Relaxed structures from a DFT study of one Ta atom on free-standing monolayer 1H-NbS2 with two S vacancies, one in each face and as close as they can be

They can include metastable forms and reference structures, such as a clean host or a free molecule. Learned potentials proposed many of the starting structures, and made any amorphous part.

A slab (Nb16S30Ta, net moment 2 μB), relaxed in rev-vdW-DF2:
47
Lattice="13.3287 0 0 -6.6643 11.543 0 0 0 17" pbc="T T F"
S -4.767 8.547 6.751
S 4.774 8.618 6.805
S 3.285 0.033 6.997
S 11.686 2.84 7.04
S 1.661 2.925 6.954
S -3.29 5.718 6.987
S 6.634 5.688 6.963
S 0.012 5.823 7.027
S 3.331 5.78 7.039
S 10.092 0.058 7.102
S 4.986 2.835 7.124
S 8.33 2.828 7.102
S -1.623 8.704 7.054
S 1.652 8.724 7.119
S 6.638 0.055 7.174
Nb 6.703 9.244 8.019
Nb 1.61 1.047 8.46
Nb 5.043 6.734 8.537
Nb 8.311 6.656 8.471
Nb -3.356 9.654 8.532
Nb 11.772 1.018 8.642
Nb 0.013 3.884 8.569
Nb 3.306 3.868 8.601
Nb 6.679 3.861 8.644
Nb 9.993 3.866 8.605
Nb -1.672 6.745 8.588
Nb 1.674 6.736 8.626
Nb 3.393 9.68 8.615
Nb 4.879 0.922 8.702
Nb 8.368 0.946 8.699
Nb -0.025 9.636 8.698
S 8.289 8.634 10.026
S 1.613 2.843 10.114
S 6.676 5.798 10.139
S 9.962 5.804 10.129
S 5.196 8.793 10.077
Ta 6.961 10.656 10.096
S 6.631 0.042 10.242
S 10.176 0.021 10.243
S -1.619 2.879 10.164
S 4.954 2.893 10.186
S 8.356 2.893 10.201
S -0.013 5.8 10.171
S 3.387 5.819 10.153
S -1.755 8.687 10.171
S 1.727 8.705 10.195
S -3.71 11.486 10.249

A slab (Nb16S30Ta, net moment 2 μB), relaxed in rev-vdW-DF2:
47
Lattice="13.3287 0 0 -6.6643 11.543 0 0 0 17" pbc="T T F"
S 4.772 8.54 6.75
S -4.763 8.622 6.811
S 10.049 0.035 6.992
S 1.641 2.828 7.032
S -1.656 2.942 6.958
S 3.299 5.713 6.992
S 6.697 5.687 6.963
S -3.323 5.783 7.033
S -0.023 5.829 7.027
S 3.242 0.055 7.102
S 4.993 2.832 7.113
S 8.338 2.835 7.114
S -1.644 8.727 7.107
S 1.626 8.696 7.064
S 6.697 0.062 7.171
Nb 6.633 9.241 8.019
Nb 11.719 1.057 8.449
Nb 5.024 6.66 8.474
Nb 8.29 6.725 8.535
Nb 3.366 9.66 8.527
Nb 1.567 1.016 8.648
Nb 0.024 3.892 8.568
Nb 3.309 3.862 8.614
Nb 6.665 3.863 8.644
Nb 10.004 3.875 8.598
Nb 1.68 6.722 8.589
Nb -1.678 6.756 8.627
Nb -3.377 9.681 8.618
Nb 4.964 0.94 8.703
Nb 8.454 0.927 8.695
Nb 0.016 9.643 8.693
S 5.046 8.638 10.022
S -1.608 2.859 10.096
S 3.377 5.801 10.131
S 6.659 5.799 10.141
S 8.138 8.793 10.077
Ta 6.374 10.663 10.085
S 6.712 0.046 10.241
S 1.618 2.868 10.181
S 4.972 2.893 10.197
S 8.374 2.892 10.19
S 0.001 5.805 10.171
S 9.95 5.821 10.156
S -1.718 8.706 10.205
S 1.755 8.687 10.158
S 3.723 11.491 10.243
S 3.161 0.017 10.25

A slab (Nb16S30Ta, net moment 2 μB), relaxed in rev-vdW-DF2:
47
Lattice="13.3287 0 0 -6.6643 11.543 0 0 0 17" pbc="T T F"
S -1.651 2.879 6.748
S -3.328 11.522 6.733
S 3.314 11.51 6.723
S 6.662 0.03 6.797
S 1.644 2.857 6.764
S 4.989 2.884 6.811
S 8.321 2.878 6.794
S 0.004 5.751 6.801
S 3.351 5.76 6.768
S 6.65 5.783 6.775
S 9.978 5.771 6.757
S -1.662 8.642 6.801
S 1.658 8.645 6.812
S 5.063 8.686 6.758
S 8.272 8.68 6.765
Nb 1.605 0.919 8.211
Nb 11.707 0.942 8.178
Nb 8.366 0.952 8.347
Nb 3.328 3.877 8.336
Nb 9.969 3.88 8.315
Nb -1.695 6.701 8.346
Nb 4.979 6.729 8.348
Nb 8.33 6.697 8.339
Nb -3.385 9.634 8.324
Nb 3.396 9.621 8.324
Nb 6.67 9.672 8.297
Nb 4.973 0.944 8.351
Nb 0.004 3.845 8.361
Nb 6.671 3.901 8.36
Nb 1.705 6.697 8.355
Nb -0.008 9.647 8.361
S 6.669 0.03 9.925
S 4.978 2.875 9.896
S 8.345 2.873 9.897
S -0.002 5.736 9.916
S 3.357 5.759 9.935
S 6.656 5.802 9.925
S 9.974 5.758 9.921
S -1.686 8.648 9.891
S 1.685 8.662 9.889
S 5.068 8.729 9.884
S 8.272 8.717 9.871
S -3.475 11.534 9.891
S 3.494 11.538 9.884
S 1.649 2.794 9.992
S 11.646 2.819 9.962
Ta -0.041 1.133 10.276

A slab (Nb16S30Ta, net moment 2 μB), relaxed in rev-vdW-DF2:
47
Lattice="13.3287 0 0 -6.6643 11.543 0 0 0 17" pbc="T T F"
S -1.643 3.129 6.75
S 3.194 11.354 6.803
S 1.685 2.811 7.011
S 8.248 2.893 6.967
S -3.351 5.823 6.989
S -1.604 8.635 7.028
S -5.017 8.693 7.041
S -3.293 11.502 6.963
S 0.014 11.52 7.036
S 4.96 2.888 7.122
S 0.067 5.774 7.063
S 6.628 5.792 7.106
S 1.726 8.596 7.117
S 5.107 8.695 7.112
S 3.377 5.711 7.172
Nb 11.365 1.168 8.017
Nb 1.72 0.851 8.473
Nb 8.36 0.987 8.532
Nb 0.032 3.788 8.535
Nb 9.93 3.855 8.47
Nb 5.019 0.917 8.603
Nb 6.681 3.845 8.646
Nb -1.658 6.712 8.589
Nb 8.363 6.721 8.612
Nb -3.285 9.586 8.573
Nb 0.024 9.61 8.626
Nb 3.427 9.626 8.617
Nb 3.262 3.762 8.704
Nb 1.684 6.689 8.699
Nb 5.012 6.748 8.707
Nb 6.776 9.673 8.652
S 11.63 2.844 10.025
S 10.216 0.09 10.079
Ta 12.706 0.676 10.093
S 8.365 2.869 10.133
S 10.017 5.707 10.13
S -3.38 11.504 10.118
S 6.746 0.008 10.154
S 1.442 2.577 10.249
S 4.994 2.83 10.192
S -0.01 5.67 10.168
S 3.359 5.708 10.25
S 6.697 5.78 10.207
S -1.635 8.624 10.173
S -4.974 8.688 10.176
S 1.747 8.671 10.197
S 5.112 8.788 10.248

A slab (Nb16S30Ta, net moment 2 μB), relaxed in rev-vdW-DF2:
47
Lattice="13.3287 0 0 -6.6643 11.543 0 0 0 17" pbc="T T F"
S 3.403 10.704 6.138
S 5.285 8.589 7.145
S 1.541 8.572 7.196
S 1.736 2.857 7.344
S 0.008 5.703 7.321
S 3.402 5.744 7.266
S -4.9 8.646 7.293
S -1.625 8.642 7.342
S 3.394 0.055 7.367
S 11.665 2.625 7.402
S 5.079 2.91 7.43
S 10.031 5.663 7.405
S 6.751 5.754 7.383
Nb 9.841 0.942 7.521
S 6.926 0.104 7.59
S 8.368 2.882 7.626
Nb 3.415 9.561 8.426
Nb 6.791 9.648 8.741
Nb 1.733 6.684 8.807
Nb 5.012 6.764 8.832
Nb 1.711 1.012 8.896
Nb 0.069 3.809 8.92
Nb 3.389 3.912 8.92
Nb -1.628 6.681 8.912
Nb 8.416 6.732 8.94
Nb -3.286 9.646 8.898
Nb -0.003 9.614 8.905
Nb 5.04 1.017 8.995
Nb 10.069 3.91 9.112
Nb 6.646 3.957 9.057
Ta 12.062 1.068 9.203
Nb 7.999 1.264 9.618
S 3.352 11.515 9.861
S 5.064 8.848 10.235
S 1.827 8.712 10.256
S 0.095 5.783 10.438
S 3.377 5.859 10.442
S -5.046 8.785 10.422
S 3.274 0.038 10.485
S 1.724 2.875 10.48
S 6.657 5.94 10.502
S -1.638 8.632 10.466
S 4.978 2.931 10.561
S -3.27 5.851 10.568
S -1.539 2.868 10.663
S -0.173 11.386 10.732
S 8.353 3.204 10.862

A slab (Nb16S30Ta, net moment 2 μB), relaxed in rev-vdW-DF2:
47
Lattice="13.3287 0 0 -6.6643 11.543 0 0 0 17" pbc="T T F"
S 5.042 8.308 6.587
S -4.954 8.608 6.701
S 1.639 8.647 6.704
S 5.094 11.111 6.744
S 3.356 0.059 6.849
S -0.022 5.702 6.834
S 3.317 5.678 6.805
S -1.621 8.66 6.812
S 1.658 2.829 6.866
S 11.515 2.783 6.928
S 5.037 2.883 6.938
S 6.727 5.687 6.897
S 9.994 5.687 6.924
S 7.046 0.111 7.06
Nb 9.737 0.971 7.142
S 8.31 2.919 7.152
Nb 6.66 9.608 8.029
Nb 3.439 9.499 8.051
Nb 1.677 6.702 8.321
Nb -3.333 9.652 8.333
Nb 1.679 0.997 8.433
Nb 3.343 3.839 8.443
Nb -1.653 6.738 8.399
Nb 4.994 6.654 8.361
Nb 8.352 6.754 8.426
Nb 0.02 9.616 8.39
Nb 5.045 0.993 8.484
Nb 0.002 3.81 8.451
Nb 6.602 3.903 8.602
Nb 10.027 3.923 8.645
Ta 12 1.121 8.685
Nb 7.956 1.297 9.155
S 10.016 0.006 9.475
S 5.08 8.744 9.712
S 1.81 8.704 9.808
S 8.21 8.859 9.811
S 0.053 5.804 9.945
S -1.676 8.671 9.928
S 3.271 0.014 9.969
S 1.663 2.849 10.012
S 3.304 5.802 9.953
S 6.651 5.92 10.027
S 4.924 2.877 10.082
S -3.309 5.916 10.054
S -1.579 2.926 10.209
S -0.177 11.349 10.233
S 8.323 3.224 10.413

A slab (Nb16S30Ta, net moment 2 μB), relaxed in rev-vdW-DF2:
47
Lattice="13.3287 0 0 -6.6643 11.543 0 0 0 17" pbc="T T F"
S 5.779 11.005 6.25
S 9.142 2.153 6.954
S 8.204 8.674 7.044
S 9.884 5.785 7.068
S 4.748 8.442 7.105
S 6.372 0.062 7.222
Ta 0.483 1.143 7.202
S -1.297 2.876 7.195
S -0.034 5.857 7.24
S -1.832 8.74 7.165
S 1.458 8.703 7.166
S 6.598 5.726 7.253
S 2.901 0.233 7.375
S 4.928 2.994 7.389
S 3.242 5.795 7.369
S 1.748 3.159 7.51
Nb 10.99 0.712 7.841
Nb 6.425 9.692 8.388
Nb 10.166 3.958 8.522
Nb 3.172 9.594 8.602
Nb 8.064 0.936 8.733
Nb -1.792 6.793 8.705
Nb 8.242 6.803 8.715
Nb -3.526 9.68 8.707
Nb 4.956 6.739 8.842
Nb -0.207 9.675 8.784
Nb 4.869 1.085 8.921
Nb -0.017 4.13 8.943
Nb 1.545 6.822 8.856
Nb 6.477 3.975 8.963
Nb 3.379 4.013 9.086
S 12.921 0.491 9.374
Nb 1.912 1.362 9.455
S 9.906 0.098 9.976
S 8.442 2.979 10.037
S 8.055 8.839 10.149
S 9.924 5.723 10.21
S 4.919 8.852 10.168
S -1.885 8.691 10.286
S 1.557 8.828 10.309
S 6.53 0.036 10.419
S 6.674 5.913 10.428
S -0.18 5.999 10.435
S 3.264 6.042 10.491
S 5.012 2.952 10.595
S -3.344 11.415 10.574
S 1.513 3.305 10.75

A slab (Nb16S30Ta, net moment 2 μB), relaxed in rev-vdW-DF2:
47
Lattice="13.3287 0 0 -6.6643 11.543 0 0 0 17" pbc="T T F"
S 4.946 8.365 6.656
S 1.622 8.628 6.832
S 8.296 8.671 6.753
S 6.696 0.049 6.949
S 3.293 5.673 6.916
S 6.66 5.697 6.88
S 9.98 5.706 6.915
S -1.687 8.641 6.862
S 4.718 11.164 6.919
S 3.124 0.067 7.016
Ta -0.042 1.065 6.951
S 1.622 2.841 7.001
S 8.352 2.835 6.957
S -1.631 2.897 6.997
S 4.976 2.869 6.98
S -0.022 5.707 6.951
Nb 6.516 9.596 8.081
Nb 3.341 9.538 8.269
Nb 4.983 6.711 8.408
Nb 8.305 6.729 8.396
Nb -3.339 9.615 8.407
Nb -0.04 9.643 8.439
Nb 4.957 0.961 8.53
Nb 6.67 3.831 8.497
Nb -1.708 6.726 8.469
Nb 1.663 6.713 8.457
Nb 8.294 1.027 8.584
Nb 3.294 3.809 8.55
Nb 9.966 3.824 8.565
Nb -0.007 3.921 8.63
Nb 1.799 1.116 8.887
Nb 11.487 1.248 8.942
S 5.031 8.733 9.836
S 8.142 8.821 9.812
S 1.694 8.689 9.935
S 3.341 5.809 10.03
S 6.655 5.81 9.996
S 9.907 5.846 10.034
S -1.703 8.666 10.002
S 3.272 11.376 10.045
S 5.012 2.888 10.072
S 8.299 2.895 10.139
S -0.014 5.875 10.082
S -0.013 11.537 10.072
S -3.286 11.413 10.174
S 1.663 3.023 10.291
S -1.679 3.102 10.344

A slab (Nb16S30Ta, net moment 2 μB), relaxed in rev-vdW-DF2:
47
Lattice="13.3287 0 0 -6.6643 11.543 0 0 0 17" pbc="T T F"
S 5.001 11.028 6.536
S 5.09 8.231 6.607
S -1.595 3.123 6.699
S 8.424 8.359 6.705
S 1.604 8.729 6.811
S 0.051 5.834 6.904
S -1.639 8.714 6.906
S 6.729 5.556 6.965
S 3.352 5.652 6.973
S 10.026 5.656 6.97
Ta -0.061 1.244 7.185
S 4.976 2.805 7.204
S 1.676 2.925 7.194
S -4.702 11.345 7.193
S 6.659 0.139 7.313
S 8.515 2.647 7.263
Nb 10.442 1.198 7.731
Nb 6.731 9.598 7.908
Nb 3.48 9.552 8.052
Nb 5.042 6.675 8.438
Nb -3.379 9.543 8.366
Nb 8.354 6.649 8.478
Nb -1.655 6.749 8.471
Nb 1.737 6.787 8.453
Nb -0.005 4.1 8.579
Nb -0.038 9.634 8.579
Nb 3.36 3.897 8.738
Nb 6.719 3.852 8.685
Nb 10.151 3.974 8.666
Nb 4.937 1.05 8.864
Nb 1.575 1.319 9.24
Nb 7.995 1.19 9.271
S -1.088 1.939 9.383
S 5.171 8.858 9.681
S 3.291 11.45 9.661
S 8.183 8.747 9.802
S 1.855 8.767 9.904
S -1.772 8.674 10.034
S -3.251 5.87 10.145
S 6.681 5.853 10.104
S 0.03 5.977 10.088
S 3.386 5.961 10.111
S -3.451 11.38 10.163
S 5.02 2.966 10.34
S 1.607 3.333 10.448
S -0.203 11.349 10.446
S 8.421 3.161 10.464

A slab (Nb16S30), relaxed in rev-vdW-DF2:
46
Lattice="13.3287 0 0 -6.6643 11.543 0 0 0 17" pbc="T T F"
S -1.695 3.309 6.635
S 1.648 2.895 6.851
S 3.354 -0.001 6.967
S 5.035 2.84 7.016
S 3.291 5.741 7.006
S 6.642 5.695 7.032
S -0.053 5.871 6.983
S 4.888 8.597 7.046
S 8.24 8.664 7.024
S 8.594 2.544 7.073
S 9.882 5.855 7.059
S -1.709 8.706 7.079
S 1.588 8.697 7.093
S 6.722 -0.001 7.216
S 12.97 0.089 7.798
Nb 10.994 1.519 7.984
Nb 1.74 1.05 8.403
Nb -0.054 3.854 8.408
Nb 3.32 3.808 8.521
Nb 4.946 0.985 8.634
Nb 6.664 3.791 8.613
Nb 9.892 4.009 8.632
Nb 4.964 6.646 8.591
Nb 1.61 6.673 8.584
Nb 8.209 6.739 8.636
Nb -1.725 6.773 8.612
Nb 6.595 9.377 8.622
Nb -3.427 9.645 8.603
Nb 3.246 9.302 8.726
Nb -0.071 9.614 8.712
Nb 8.103 1.102 8.982
S 3.394 11.487 9.634
S 11.616 2.817 9.903
S 1.542 2.827 10.022
S 3.17 0.042 10.119
S -0.062 5.682 10.094
S 3.274 5.669 10.12
S 4.929 2.899 10.158
S 6.593 5.706 10.172
S 9.938 5.842 10.212
S -1.787 8.658 10.205
S 8.261 8.691 10.217
S 1.578 8.536 10.269
S 4.981 8.529 10.252
S 8.257 3.027 10.365
S -0.176 11.493 10.358
